Relaxed structures: monolayer antimonene on Cu3Au(111)

The learned potential PET-MAD placed the sheet on the contact. DFT then relaxed the sheet and the contact's outer planes.

The sheet on a slab of the contact (Au20Cu60Sb14), relaxed in r2SCAN+rVV10:
94
Lattice="-2.0353 10.5758 0 -8.1413 -7.0505 0 0 0 26.7207" pbc="T T F"
Au -7.124 -4.113 7.053
Cu -5.088 -2.35 7.135
Cu -7.632 -1.469 7.135
Au -3.053 -0.587 7.053
Cu -5.597 0.294 7.135
Au -8.141 1.175 7.053
Cu -1.018 1.175 7.135
Cu -3.562 2.056 7.135
Cu -6.106 2.938 7.135
Cu -8.65 3.819 7.135
Cu -1.526 3.819 7.135
Au -4.071 4.7 7.053
Cu -6.615 5.582 7.135
Cu -2.035 6.463 7.135
Cu -4.58 7.344 7.135
Cu -2.544 9.107 7.135
Cu -6.106 -5.288 9.182
Au -4.071 -3.525 9.22
Cu -6.615 -2.644 9.182
Cu -2.035 -1.763 9.182
Cu -4.58 -0.881 9.182
Cu -7.124 0 9.182
Au 0 0 9.22
Cu -2.544 0.881 9.182
Au -5.088 1.763 9.22
Cu -7.632 2.644 9.182
Cu -0.509 2.644 9.182
Cu -3.053 3.525 9.182
Cu -5.597 4.407 9.182
Au -1.018 5.288 9.22
Cu -3.562 6.169 9.182
Cu -1.526 7.932 9.182
Cu -7.632 -5.582 11.293
Cu -5.597 -3.819 11.293
Cu -8.141 -2.938 11.293
Cu -3.562 -2.056 11.293
Au -6.106 -1.175 11.28
Cu -8.65 -0.294 11.293
Cu -1.526 -0.294 11.293
Cu -4.071 0.588 11.293
Cu -6.615 1.469 11.293
Cu -9.159 2.35 11.293
Au -2.035 2.35 11.28
Cu -4.58 3.232 11.293
Au -7.124 4.113 11.28
Cu -2.544 4.994 11.293
Cu -5.088 5.875 11.293
Au -3.053 7.638 11.28
Au -7.124 -4.113 13.392
Cu -5.088 -2.35 13.381
Cu -7.632 -1.469 13.381
Au -3.053 -0.587 13.392
Cu -5.597 0.294 13.381
Au -8.141 1.175 13.392
Cu -1.018 1.175 13.381
Cu -3.562 2.056 13.381
Cu -6.106 2.938 13.381
Cu -8.65 3.819 13.381
Cu -1.526 3.819 13.381
Au -4.071 4.7 13.392
Cu -6.615 5.582 13.381
Cu -2.035 6.463 13.381
Cu -4.58 7.344 13.381
Cu -2.544 9.107 13.381
Cu -4.657 -0.877 15.434
Cu -2.502 0.945 15.433
Cu -7.615 2.718 15.44
Cu -5.669 4.383 15.44
Cu -8.086 5.238 15.44
Cu -4.034 8.744 15.434
Cu -6.6 -2.589 15.471
Au -9.157 -1.766 15.528
Cu -7.106 -0.024 15.474
Au -0.019 0.006 15.514
Au -5.082 1.742 15.513
Cu -0.538 2.637 15.473
Cu -3.01 3.485 15.473
Cu -3.55 6.196 15.477
Au -6.088 7.063 15.513
Cu -1.578 7.913 15.472
Sb -7.106 -5.31 17.834
Sb -5.147 -1.802 17.827
Sb -7.086 1.722 17.818
Sb -2.986 1.83 17.832
Sb -5.043 5.274 17.826
Sb -2.957 8.712 17.819
Sb -9.125 -1.786 18.21
Sb -3.013 -0.615 19.375
Sb -5.038 -4.144 19.504
Sb -9.125 2.923 19.502
Sb -5.073 2.904 19.503
Sb -7.008 -0.513 19.633
Sb -0.942 2.796 19.638
Sb -3.144 6.462 19.634

The sheet on a slab of the contact (Au24Cu72Sb14), relaxed in r2SCAN+rVV10:
110
Lattice="-2.0353 10.5758 0 -8.1413 -7.0505 0 0 0 28.8504" pbc="T T F"
Au -6.106 -1.175 7.073
Au -2.035 2.35 7.073
Au -7.124 4.113 7.073
Au -3.053 7.638 7.073
Cu -7.632 -5.582 7.161
Cu -5.597 -3.819 7.161
Cu -8.141 -2.938 7.161
Cu -3.562 -2.056 7.161
Cu -8.65 -0.294 7.161
Cu -1.526 -0.294 7.161
Cu -4.071 0.588 7.161
Cu -6.615 1.469 7.161
Cu -9.159 2.35 7.161
Cu -4.58 3.232 7.161
Cu -2.544 4.994 7.161
Cu -5.088 5.875 7.161
Au -7.124 -4.113 9.239
Cu -5.088 -2.35 9.202
Cu -7.632 -1.469 9.202
Au -3.053 -0.587 9.239
Cu -5.597 0.294 9.202
Au -8.141 1.175 9.239
Cu -1.018 1.175 9.202
Cu -3.562 2.056 9.202
Cu -6.106 2.938 9.202
Cu -8.65 3.819 9.202
Cu -1.526 3.819 9.202
Au -4.071 4.7 9.239
Cu -6.615 5.582 9.202
Cu -2.035 6.463 9.202
Cu -4.58 7.344 9.202
Cu -2.544 9.107 9.202
Cu -6.106 -5.288 11.308
Au -4.071 -3.525 11.302
Cu -6.615 -2.644 11.308
Cu -2.035 -1.763 11.308
Cu -4.58 -0.881 11.308
Cu -7.124 0 11.308
Au 0 0 11.302
Cu -2.544 0.881 11.308
Au -5.088 1.763 11.302
Cu -7.632 2.644 11.308
Cu -0.509 2.644 11.308
Cu -3.053 3.525 11.308
Cu -5.597 4.407 11.308
Au -1.018 5.288 11.302
Cu -3.562 6.169 11.308
Cu -1.526 7.932 11.308
Cu -7.632 -5.582 13.403
Cu -5.597 -3.819 13.403
Cu -8.141 -2.938 13.403
Cu -3.562 -2.056 13.403
Au -6.106 -1.175 13.403
Cu -8.65 -0.294 13.403
Cu -1.526 -0.294 13.403
Cu -4.071 0.588 13.403
Cu -6.615 1.469 13.403
Cu -9.159 2.35 13.403
Au -2.035 2.35 13.403
Cu -4.58 3.232 13.403
Au -7.124 4.113 13.403
Cu -2.544 4.994 13.403
Cu -5.088 5.875 13.403
Au -3.053 7.638 13.403
Au -7.124 -4.113 15.501
Cu -5.088 -2.35 15.498
Cu -7.632 -1.469 15.498
Au -3.053 -0.587 15.501
Cu -5.597 0.294 15.498
Au -8.141 1.175 15.501
Cu -1.018 1.175 15.498
Cu -3.562 2.056 15.498
Cu -6.106 2.938 15.498
Cu -8.65 3.819 15.498
Cu -1.526 3.819 15.498
Au -4.071 4.7 15.501
Cu -6.615 5.582 15.498
Cu -2.035 6.463 15.498
Cu -4.58 7.344 15.498
Cu -2.544 9.107 15.498
Cu -6.572 -2.571 17.539
Cu -0.592 2.646 17.539
Cu -8.1 5.214 17.539
Cu -3.546 6.245 17.548
Cu -1.601 7.909 17.549
Cu -4.012 8.761 17.548
Au -8.125 -7.031 17.63
Au -4.095 -3.518 17.631
Au -9.151 -1.787 17.631
Cu -4.599 -0.886 17.587
Cu -7.083 -0.031 17.581
Cu -2.535 0.934 17.581
Au -5.087 1.764 17.642
Cu -7.626 2.663 17.587
Cu -3.037 3.511 17.585
Cu -5.647 4.39 17.58
Sb -3.062 -1.738 19.928
Sb -7.082 -1.639 19.929
Sb -9.136 1.799 19.922
Sb -1.108 1.764 19.936
Sb -7.045 5.234 19.93
Sb -3.037 5.293 19.93
Sb -5.078 1.786 20.325
Sb -7.11 -4.086 21.471
Sb -9.163 -0.569 21.608
Sb -0.993 -0.577 21.608
Sb -5.08 6.501 21.609
Sb -5.035 -0.687 21.741
Sb -7.242 2.982 21.741
Sb -2.959 3.059 21.742
